Relaxed crystal structures

AgRhS2 (P21/m), relaxed in r2SCAN+rVV10:
{"group": "P2_1/m", "cell": {"a": 6.085, "b": 3.51, "c": 7.423, "beta": 105.91}, "sites": [["Ag", "2e", 0.222, 0.25, 0.001], ["Rh", "2e", 0.7501, 0.25, 0.4973], ["S", "2e", 0.137, 0.25, 0.6702], ["S", "2e", 0.3573, 0.25, 0.3318]]}

AgRhS2 (R3m), relaxed in r2SCAN+rVV10:
{"group": "R3m", "cell": {"a": 3.524, "c": 19.972}, "sites": [["Ag", "3a", 0, 0, 0.148], ["Rh", "3a", 0, 0, -0.0062], ["S", "3a", 0, 0, 0.2684], ["S", "3a", 0, 0, 0.725]]}

AgRhS2 (R-3m), relaxed in r2SCAN+rVV10:
{"group": "R-3m", "cell": {"a": 3.51, "c": 21.428}, "sites": [["Ag", "3a", 0, 0, 0], ["Rh", "3b", 0, 0, 0.5], ["S", "6c", 0, 0, 0.1103]]}
